Relaxed point defects in PbSe (Cmcm)

Each is one defect in a periodic cell, named by the atoms that it adds and removes. Nearby atoms may have rearranged, and its site needn't be the most stable one. Unless it was free, the lattice is the bulk crystal's, which may come from another functional.

One Se vacancy (Pb24Se23, charge +2), relaxed in r2SCAN+rVV10:
47
Lattice="0 -11.9975 0 -6.4138 -5.9988 8.863 -6.4138 -5.9988 -8.863" pbc="T T T"
Pb -6.411 -16.984 -7.866
Se -8.442 -16.288 -5.665
Se -4.375 -4.32 -5.642
Se -6.421 -10.475 -5.511
Pb -6.418 -7.701 -5.49
Pb -8.636 -13.51 -5.432
Pb -4.193 -13.538 -5.406
Pb -6.417 -16.468 -3.376
Pb -4.269 -10.459 -3.291
Pb -8.524 -10.438 -3.283
Se -8.597 -19.595 -3.233
Se -6.421 -13.639 -3.247
Se -4.241 -7.621 -3.236
Pb -10.6 -19.477 -1.184
Pb -2.223 -7.479 -1.209
Se -8.585 -16.334 -1.122
Pb -8.513 -13.528 -1.073
Pb -4.329 -13.509 -1.081
Se -10.761 -10.275 -1.084
Se -6.413 -10.313 -1.126
Se -2.06 -10.265 -1.087
Se -4.263 -4.312 -1.13
Pb -6.42 -7.502 -1.027
Se -8.582 -19.611 1.145
Pb -10.606 -16.437 1.109
Pb -6.405 -16.448 1.094
Se -10.754 -13.591 1.14
Se -6.413 -13.633 1.142
Se -2.059 -13.582 1.125
Pb -8.576 -10.431 1.084
Pb -4.237 -10.421 1.094
Se -4.247 -7.603 1.137
Pb -2.212 -4.427 1.088
Se -8.573 -16.318 3.29
Pb -8.518 -13.516 3.331
Pb -4.297 -13.519 3.318
Se -6.415 -10.302 3.284
Pb -6.413 -7.491 3.277
Se -4.241 -4.331 3.278
Pb -4.263 -10.459 5.447
Se -8.593 -19.635 5.516
Pb -6.4 -16.441 5.549
Se -6.404 -13.63 5.517
Pb -8.569 -10.476 5.459
Se -4.216 -7.613 5.503
Se -6.404 -10.467 7.633
Pb -6.388 -7.721 7.689

One Se vacancy (Pb24Se23, charge -2), relaxed in r2SCAN+rVV10:
47
Lattice="0 -11.9975 0 -6.4138 -5.9988 8.863 -6.4138 -5.9988 -8.863" pbc="T T T"
Pb -6.431 -16.178 -7.822
Pb -5.272 -13.577 -6.317
Pb -8.388 -13.691 -5.571
Se -6.37 -10.37 -5.579
Pb -6.464 -7.5 -5.561
Se -4.267 -4.178 -5.633
Se -8.574 -16.473 -5.484
Pb -4.258 -10.561 -3.458
Pb -6.342 -16.466 -3.356
Pb -8.552 -10.522 -3.358
Se -8.52 -19.716 -3.28
Se -4.21 -7.698 -3.297
Se -6.41 -13.659 -3.148
Se -10.645 -10.396 -1.156
Se -6.358 -10.377 -1.156
Pb -2.184 -7.518 -1.192
Se -8.484 -16.38 -1.142
Pb -8.531 -13.552 -1.097
Pb -4.266 -13.517 -1.103
Se -2.12 -10.298 -1.138
Pb -6.497 -7.548 -1.078
Se -4.211 -4.34 -1.118
Pb -10.875 -19.607 -0.813
Se -8.451 -19.687 1.099
Pb -10.592 -16.522 1.06
Pb -6.359 -16.422 1.09
Pb -8.55 -10.483 1.073
Pb -4.273 -10.459 1.057
Pb -2.092 -4.483 1.087
Se -10.676 -13.712 1.248
Se -2.126 -13.689 1.183
Se -6.356 -13.632 1.182
Se -4.204 -7.669 1.152
Se -8.494 -16.322 3.289
Se -6.381 -10.336 3.298
Pb -6.425 -7.534 3.33
Se -4.263 -4.345 3.315
Pb -8.58 -13.492 3.357
Pb -4.223 -13.528 3.396
Pb -6.387 -16.434 5.489
Pb -8.552 -10.28 5.481
Se -6.397 -13.636 5.615
Pb -4.271 -10.485 5.599
Se -4.237 -7.653 5.633
Se -8.463 -19.515 5.655
Se -6.408 -10.292 7.801
Pb -6.323 -7.405 7.819

One Pb vacancy (Pb23Se24, charge -2), relaxed in r2SCAN+rVV10:
47
Lattice="0 -11.9975 0 -6.4138 -5.9988 8.863 -6.4138 -5.9988 -8.863" pbc="T T T"
Se -6.421 -13.467 -7.692
Se -8.548 -16.314 -5.554
Pb -8.512 -13.525 -5.566
Pb -4.347 -13.549 -5.574
Se -6.421 -10.192 -5.608
Pb -6.395 -7.371 -5.588
Se -4.259 -4.335 -5.527
Pb -6.421 -16.423 -3.371
Se -8.549 -19.608 -3.288
Se -6.418 -13.615 -3.292
Pb -4.241 -10.469 -3.32
Pb -8.608 -10.433 -3.299
Se -4.291 -7.648 -3.307
Se -10.694 -10.407 -1.151
Se -2.157 -10.43 -1.179
Se -4.288 -4.364 -1.15
Se -8.545 -16.337 -1.14
Pb -4.244 -13.564 -1.082
Pb -8.585 -13.54 -1.092
Se -6.421 -10.355 -1.127
Pb -6.419 -7.558 -1.109
Pb -10.763 -19.621 -1.038
Pb -2.064 -7.653 -1.034
Se -8.547 -19.663 1.145
Pb -10.809 -16.504 1.07
Pb -6.411 -16.47 1.073
Se -6.413 -13.664 1.147
Se -2.161 -13.654 1.149
Pb -8.639 -10.475 1.091
Pb -4.184 -10.475 1.094
Se -4.278 -7.665 1.14
Pb -2.004 -4.517 1.056
Se -10.665 -13.648 1.151
Se -8.531 -16.376 3.297
Pb -8.576 -13.585 3.332
Pb -4.255 -13.567 3.336
Se -6.412 -10.378 3.278
Se -4.293 -4.36 3.288
Pb -6.421 -7.583 3.367
Pb -6.399 -16.488 5.521
Pb -8.616 -10.487 5.469
Pb -4.196 -10.458 5.45
Se -8.529 -19.659 5.6
Se -6.409 -13.672 5.582
Se -4.287 -7.628 5.593
Se -6.404 -10.213 7.76
Pb -6.44 -7.384 7.854

One Pb vacancy (Pb23Se24, charge -1, atomic moments summing to 0.7 μB), relaxed in r2SCAN+rVV10:
47
Lattice="0 -11.9975 0 -6.4138 -5.9988 8.863 -6.4138 -5.9988 -8.863" pbc="T T T"
Se -6.405 -13.404 -7.709
Se -8.561 -16.352 -5.554
Pb -8.514 -13.575 -5.555
Pb -4.331 -13.55 -5.551
Se -6.416 -10.197 -5.601
Pb -6.381 -7.375 -5.582
Se -4.254 -4.347 -5.529
Pb -6.417 -16.394 -3.367
Se -8.55 -19.588 -3.284
Se -6.421 -13.589 -3.302
Pb -4.239 -10.462 -3.332
Pb -8.602 -10.429 -3.309
Se -4.285 -7.637 -3.29
Se -2.162 -10.456 -1.179
Se -10.697 -10.434 -1.151
Se -4.291 -4.361 -1.16
Se -8.541 -16.352 -1.148
Pb -4.248 -13.559 -1.092
Pb -8.575 -13.546 -1.088
Se -6.412 -10.364 -1.131
Pb -6.415 -7.561 -1.107
Pb -10.755 -19.667 -1.033
Pb -2.082 -7.681 -1.033
Se -8.559 -19.639 1.145
Pb -10.808 -16.484 1.068
Pb -6.406 -16.474 1.082
Se -6.411 -13.662 1.147
Se -10.659 -13.624 1.135
Pb -8.638 -10.455 1.083
Pb -4.192 -10.466 1.097
Pb -2.004 -4.514 1.058
Se -2.168 -13.648 1.162
Se -4.276 -7.653 1.165
Se -8.527 -16.375 3.292
Pb -8.576 -13.585 3.312
Pb -4.274 -13.585 3.321
Se -6.42 -10.393 3.267
Se -4.291 -4.379 3.291
Pb -6.435 -7.593 3.366
Pb -6.4 -16.48 5.518
Pb -8.608 -10.482 5.481
Pb -4.204 -10.46 5.457
Se -8.529 -19.655 5.602
Se -6.419 -13.658 5.615
Se -4.269 -7.619 5.567
Se -6.409 -10.207 7.756
Pb -6.458 -7.382 7.855

One interstitial Se atom (Pb24Se25, charge -2), relaxed in r2SCAN+rVV10:
49
Lattice="0 -11.9975 0 -6.4138 -5.9988 8.863 -6.4138 -5.9988 -8.863" pbc="T T T"
Pb -6.419 -16.387 -7.716
Se -6.403 -13.587 -7.67
Pb -8.547 -13.565 -5.551
Se -6.435 -10.344 -5.57
Pb -6.47 -7.526 -5.555
Se -8.556 -16.372 -5.511
Pb -4.29 -13.545 -5.489
Se -4.337 -4.401 -5.492
Pb -4.241 -10.357 -3.474
Pb -8.507 -10.55 -3.402
Pb -6.35 -16.515 -3.329
Se -8.535 -19.746 -3.232
Se -6.438 -13.622 -3.213
Se -4.717 -7.39 -3.15
Pb -2.131 -7.532 -1.576
Se -8.547 -16.49 -1.098
Pb -8.561 -13.681 -1.114
Pb -4.34 -13.441 -1.06
Se -6.35 -10.443 -1.14
Se -4.322 -4.264 -1.089
Se -10.619 -10.394 -1.042
Pb -6.49 -7.606 -1
Pb -10.463 -19.548 -0.908
Se -2.143 -10.301 -0.943
Pb -8.456 -10.637 0.778
Pb -10.751 -16.569 1.028
Pb -2.163 -4.518 0.968
Pb -6.512 -16.588 1.128
Se -2.183 -13.699 1.136
Pb -4.213 -10.39 1.127
Se -10.698 -13.735 1.197
Se -4.28 -7.598 1.218
Se -6.479 -13.778 1.283
Se -8.487 -8.022 1.385
Se -8.75 -17.222 2.876
Pb -8.647 -12.782 3.002
Pb -4.271 -13.518 3.326
Se -4.284 -4.343 3.346
Se -6.398 -10.384 3.437
Pb -6.44 -7.542 3.387
Se -8.418 -14.855 4.752
Pb -4.358 -10.464 5.539
Pb -6.196 -16.284 5.595
Pb -8.59 -10.38 5.601
Se -8.584 -19.58 5.695
Se -4.269 -7.586 5.673
Se -5.879 -13.359 5.876
Se -6.497 -10.182 7.699
Pb -6.433 -7.384 7.787

One interstitial Pb atom (Pb25Se24, charge +4), loosely relaxed in r2SCAN+rVV10:
49
Lattice="0 -11.9975 0 -6.4138 -5.9988 8.863 -6.4138 -5.9988 -8.863" pbc="T T T"
Pb -6.358 -16.396 -7.707
Se -6.362 -13.565 -7.628
Se -8.546 -16.24 -5.556
Se -6.496 -10.281 -5.649
Se -4.28 -4.448 -5.555
Pb -4.137 -13.649 -5.51
Pb -6.394 -7.46 -5.535
Pb -8.56 -13.403 -5.448
Pb -4.93 -10.955 -3.471
Se -8.554 -19.457 -3.263
Pb -6.48 -16.441 -3.341
Se -6.417 -13.57 -3.284
Pb -8.55 -10.242 -3.328
Se -4.31 -7.619 -3.284
Se -8.555 -16.253 -1.151
Pb -10.712 -19.513 -1.078
Pb -4.249 -13.581 -1.114
Pb -8.544 -13.433 -1.124
Se -10.646 -10.338 -1.121
Se -6.437 -10.337 -1.132
Pb -6.403 -7.524 -1.069
Se -4.277 -4.386 -1.135
Se -2.116 -10.542 -0.982
Pb -2.13 -7.287 -0.521
Pb -6.362 -16.509 1.028
Pb -10.753 -16.443 1.005
Pb -2.142 -4.226 0.993
Se -8.555 -19.624 1.118
Se -6.364 -13.687 1.086
Se -10.764 -13.62 1.071
Pb -8.536 -10.409 1.102
Se -2.117 -13.422 1.161
Pb -4.307 -10.44 1.158
Se -4.319 -7.612 1.224
Pb -8.575 -13.433 2.854
Se -4.204 -4.317 3.214
Se -8.573 -16.406 3.263
Pb -4.286 -13.492 3.316
Se -6.426 -10.465 3.301
Pb -6.508 -7.679 3.381
Pb -5.767 -16.914 5.439
Pb -8.568 -10.677 5.512
Pb -4.192 -10.449 5.51
Se -8.562 -19.812 5.571
Se -6.388 -13.677 5.556
Se -4.266 -7.568 5.576
Pb -8.58 -15.191 5.651
Se -6.412 -10.415 7.701
Pb -6.472 -7.596 7.714

One interstitial Pb atom (Pb25Se24, charge +2), loosely relaxed in r2SCAN+rVV10:
49
Lattice="0 -11.9975 0 -6.4138 -5.9988 8.863 -6.4138 -5.9988 -8.863" pbc="T T T"
Pb -6.535 -16.553 -8.123
Se -6.488 -13.654 -8.068
Se -8.298 -16.095 -5.565
Se -6.398 -10.352 -5.559
Se -4.166 -4.798 -5.585
Pb -5.668 -14.48 -5.521
Pb -8.816 -13.237 -5.515
Pb -6.367 -7.44 -5.479
Se -8.486 -19.53 -3.279
Pb -8.511 -10.338 -3.301
Se -4.312 -7.635 -3.306
Pb -4.504 -10.382 -3.184
Pb -6.476 -16.436 -2.938
Se -6.479 -13.519 -2.929
Se -2.178 -10.319 -1.257
Pb -2.146 -7.476 -1.231
Pb -10.678 -19.492 -1.114
Se -10.612 -10.329 -1.148
Pb -6.424 -7.473 -1.064
Se -4.177 -4.293 -1.113
Se -8.57 -16.374 -1.028
Pb -4.219 -13.466 -0.999
Se -6.382 -10.257 -1.04
Pb -8.546 -13.514 -0.928
Pb -10.799 -16.39 1.038
Pb -6.31 -16.479 1.125
Se -2.033 -13.557 1.146
Pb -8.597 -10.442 1.14
Pb -4.15 -10.395 1.135
Se -4.221 -7.587 1.139
Pb -2.031 -4.366 1.071
Se -8.492 -19.639 1.222
Se -6.36 -13.653 1.184
Se -10.714 -13.643 1.196
Se -8.361 -16.222 3.266
Pb -4.229 -13.522 3.325
Pb -8.55 -13.392 3.345
Se -6.328 -10.41 3.293
Se -4.193 -4.35 3.299
Pb -6.235 -7.628 3.363
Pb -9.769 -18.547 3.49
Pb -6.319 -16.449 5.503
Se -6.332 -13.636 5.538
Pb -4.168 -10.491 5.495
Pb -8.553 -10.446 5.483
Se -8.44 -19.648 5.636
Se -4.18 -7.668 5.594
Se -6.312 -10.352 7.675
Pb -6.296 -7.536 7.782

One interstitial Pb atom (Pb25Se24, charge +3, atomic moments summing to 0.7 μB), loosely relaxed in r2SCAN+rVV10:
49
Lattice="0 -11.9975 0 -6.4138 -5.9988 8.863 -6.4138 -5.9988 -8.863" pbc="T T T"
Pb -6.55 -16.564 -8.18
Se -6.51 -13.581 -8.017
Se -8.296 -16.087 -5.563
Pb -5.763 -14.556 -5.569
Se -6.387 -10.306 -5.559
Se -4.159 -4.743 -5.572
Pb -6.395 -7.422 -5.508
Se -8.486 -19.515 -3.277
Pb -8.524 -10.317 -3.309
Se -4.283 -7.54 -3.289
Pb -4.507 -10.307 -3.22
Se -6.408 -13.538 -3.05
Pb -6.444 -16.489 -2.926
Se -2.181 -10.364 -1.268
Pb -2.18 -7.537 -1.219
Pb -10.66 -19.486 -1.114
Se -10.615 -10.314 -1.139
Se -6.366 -10.292 -1.051
Se -4.161 -4.315 -1.117
Se -8.544 -16.339 -1.041
Pb -8.544 -13.505 -0.961
Pb -4.191 -13.491 -1
Pb -6.452 -7.51 -1.031
Pb -10.771 -16.404 1.041
Pb -6.298 -16.48 1.123
Pb -8.577 -10.42 1.142
Pb -4.166 -10.401 1.138
Se -4.229 -7.583 1.132
Pb -2.039 -4.352 1.087
Se -8.506 -19.613 1.243
Se -6.357 -13.654 1.182
Se -10.668 -13.644 1.174
Se -2.039 -13.529 1.153
Se -8.372 -16.268 3.262
Pb -4.26 -13.51 3.332
Se -6.325 -10.423 3.288
Se -4.189 -4.343 3.3
Pb -8.507 -13.433 3.354
Pb -6.258 -7.637 3.368
Pb -2.459 -7.212 3.363
Pb -9.818 -18.584 3.55
Pb -6.316 -16.463 5.491
Pb -8.51 -10.454 5.507
Pb -4.179 -10.483 5.515
Se -6.35 -13.642 5.557
Se -4.188 -7.662 5.613
Se -8.417 -19.653 5.651
Se -6.311 -10.368 7.681
Pb -6.278 -7.56 7.806

Se in place of one Pb atom (Pb23Se25, charge +2), relaxed in r2SCAN+rVV10:
48
Lattice="0 -11.9975 0 -6.4138 -5.9988 8.863 -6.4138 -5.9988 -8.863" pbc="T T T"
Se -6.42 -13.706 -7.719
Se -6.427 -15.982 -7.274
Se -8.367 -16.33 -5.75
Se -4.478 -4.322 -5.785
Se -6.411 -10.486 -5.658
Pb -6.395 -7.658 -5.567
Pb -4.214 -13.377 -5.359
Pb -8.631 -13.393 -5.349
Se -8.546 -19.609 -3.348
Se -6.411 -13.701 -3.334
Pb -8.592 -10.406 -3.254
Se -4.259 -7.6 -3.328
Pb -6.407 -16.523 -3.224
Pb -4.209 -10.398 -3.24
Se -8.563 -16.389 -1.215
Se -10.705 -10.38 -1.164
Se -6.413 -10.357 -1.157
Se -4.267 -4.379 -1.191
Pb -10.589 -19.578 -1.14
Pb -8.554 -13.571 -1.086
Pb -4.291 -13.557 -1.073
Se -2.113 -10.367 -1.136
Pb -2.215 -7.567 -1.124
Pb -6.411 -7.528 -1.02
Pb -8.521 -10.47 1.032
Pb -4.293 -10.46 1.044
Se -8.576 -19.664 1.105
Pb -10.633 -16.467 1.12
Pb -6.418 -16.489 1.117
Se -10.712 -13.672 1.058
Se -6.423 -13.681 1.088
Se -2.123 -13.67 1.086
Se -4.255 -7.656 1.12
Pb -2.193 -4.469 1.133
Se -8.571 -16.385 3.249
Se -6.426 -10.367 3.235
Pb -8.504 -13.557 3.341
Pb -4.322 -13.556 3.335
Pb -6.421 -7.554 3.331
Se -4.279 -4.381 3.254
Se -8.575 -19.674 5.509
Se -6.417 -13.66 5.495
Se -4.276 -7.696 5.504
Pb -6.403 -16.472 5.605
Pb -8.504 -10.467 5.571
Pb -4.356 -10.488 5.57
Se -6.425 -10.386 7.592
Pb -6.434 -7.483 7.893

Se in place of one Pb atom (Pb23Se25, charge +1, atomic moments summing to 0.6 μB), loosely relaxed in r2SCAN+rVV10:
48
Lattice="0 -11.9975 0 -6.4138 -5.9988 8.863 -6.4138 -5.9988 -8.863" pbc="T T T"
Se -6.427 -13.771 -7.746
Se -6.425 -15.983 -7.015
Se -6.419 -10.392 -5.682
Se -8.612 -16.332 -5.637
Pb -6.401 -7.585 -5.567
Se -4.21 -4.331 -5.619
Pb -8.685 -13.429 -5.371
Pb -4.15 -13.43 -5.374
Se -8.552 -19.622 -3.353
Se -6.412 -13.68 -3.371
Se -4.269 -7.618 -3.354
Pb -6.404 -16.488 -3.264
Pb -8.59 -10.431 -3.284
Pb -4.227 -10.426 -3.285
Se -8.547 -16.37 -1.216
Se -10.689 -10.408 -1.21
Se -6.42 -10.353 -1.2
Se -2.153 -10.405 -1.207
Se -4.281 -4.377 -1.211
Pb -10.642 -19.625 -1.141
Pb -8.542 -13.556 -1.089
Pb -4.294 -13.557 -1.084
Pb -2.181 -7.624 -1.133
Pb -6.416 -7.535 -1.062
Pb -8.531 -10.475 1.036
Pb -4.289 -10.467 1.034
Se -8.561 -19.663 1.08
Pb -10.667 -16.469 1.099
Pb -6.416 -16.485 1.101
Se -10.676 -13.663 1.07
Se -6.417 -13.674 1.083
Se -2.156 -13.666 1.086
Se -4.266 -7.656 1.092
Pb -2.17 -4.473 1.115
Se -8.557 -16.394 3.226
Se -6.419 -10.38 3.22
Se -4.289 -4.381 3.233
Pb -8.53 -13.568 3.333
Pb -4.304 -13.555 3.34
Pb -6.419 -7.572 3.318
Se -8.53 -19.661 5.534
Se -6.415 -13.66 5.501
Se -4.299 -7.659 5.527
Pb -6.406 -16.485 5.571
Pb -8.502 -10.472 5.577
Pb -4.336 -10.462 5.596
Se -6.413 -10.31 7.661
Pb -6.435 -7.41 7.935

Pb in place of one Se atom (Pb25Se23, charge -2), loosely relaxed in r2SCAN+rVV10:
48
Lattice="0 -11.9975 0 -6.4138 -5.9988 8.863 -6.4138 -5.9988 -8.863" pbc="T T T"
Pb -6.396 -16.238 -7.807
Pb -6.402 -13.232 -7.708
Se -8.605 -16.395 -5.552
Se -6.4 -10.268 -5.632
Pb -6.436 -7.453 -5.557
Pb -8.515 -13.565 -5.51
Pb -4.312 -13.468 -5.482
Se -4.228 -4.301 -5.543
Pb -6.394 -16.448 -3.359
Pb -8.545 -10.502 -3.421
Pb -4.316 -10.467 -3.393
Se -4.335 -7.668 -3.361
Se -8.521 -19.689 -3.35
Se -6.419 -13.65 -3.253
Se -8.522 -16.359 -1.164
Se -10.638 -10.476 -1.196
Se -2.181 -10.475 -1.21
Se -6.426 -10.374 -1.162
Se -4.285 -4.385 -1.167
Pb -10.724 -19.659 -1.091
Pb -4.24 -13.562 -1.073
Pb -8.598 -13.522 -1.063
Pb -2.094 -7.659 -1.085
Pb -6.416 -7.568 -1.095
Pb -10.739 -16.5 0.995
Pb -2.077 -4.536 1.015
Pb -6.421 -16.468 1.069
Se -6.412 -13.665 1.144
Pb -4.258 -10.495 1.076
Pb -8.561 -10.45 1.119
Se -4.309 -7.691 1.127
Se -8.508 -19.647 1.159
Se -2.176 -13.653 1.155
Se -10.66 -13.62 1.182
Se -8.54 -16.369 3.278
Pb -8.594 -13.56 3.35
Se -6.402 -10.395 3.289
Pb -6.41 -7.586 3.346
Se -4.293 -4.371 3.269
Pb -4.262 -13.546 3.352
Pb -6.397 -16.512 5.439
Se -8.494 -19.669 5.631
Se -6.399 -13.7 5.559
Pb -8.521 -10.458 5.557
Pb -4.262 -10.452 5.556
Se -4.303 -7.659 5.633
Se -6.415 -10.172 7.746
Pb -6.446 -7.317 7.889

Pb in place of one Se atom (Pb25Se23, charge -1, atomic moments summing to 0.5 μB), loosely relaxed in r2SCAN+rVV10:
48
Lattice="0 -11.9975 0 -6.4138 -5.9988 8.863 -6.4138 -5.9988 -8.863" pbc="T T T"
Pb -6.403 -13.079 -7.769
Pb -6.398 -16.166 -7.671
Se -8.593 -16.442 -5.562
Pb -8.581 -13.644 -5.563
Se -6.425 -10.342 -5.626
Pb -6.402 -7.5 -5.611
Pb -4.246 -13.604 -5.533
Se -4.235 -4.407 -5.546
Pb -6.412 -16.482 -3.362
Pb -8.548 -10.539 -3.425
Pb -4.299 -10.528 -3.411
Se -8.525 -19.72 -3.328
Se -6.418 -13.675 -3.276
Se -4.34 -7.718 -3.343
Se -8.525 -16.384 -1.164
Se -10.652 -10.441 -1.157
Se -6.423 -10.413 -1.16
Se -2.183 -10.437 -1.189
Se -4.296 -4.397 -1.167
Pb -10.574 -19.632 -1.137
Pb -8.55 -13.554 -1.103
Pb -4.273 -13.578 -1.107
Pb -6.417 -7.609 -1.116
Pb -2.249 -7.636 -1.113
Pb -10.671 -16.438 0.998
Pb -4.272 -10.535 1.048
Pb -2.152 -4.45 1.014
Se -8.511 -19.682 1.149
Pb -6.421 -16.478 1.081
Pb -8.556 -10.51 1.075
Se -4.313 -7.71 1.137
Se -6.418 -13.672 1.162
Se -10.655 -13.579 1.198
Se -2.173 -13.6 1.166
Se -8.542 -16.372 3.286
Se -6.413 -10.389 3.308
Se -4.285 -4.365 3.274
Pb -8.557 -13.55 3.373
Pb -4.289 -13.533 3.367
Pb -6.42 -7.586 3.354
Pb -6.398 -16.466 5.475
Se -8.502 -19.623 5.638
Se -6.4 -13.662 5.601
Pb -8.475 -10.424 5.598
Pb -4.317 -10.403 5.574
Se -4.279 -7.598 5.611
Se -6.4 -10.09 7.738
Pb -6.423 -7.234 7.916
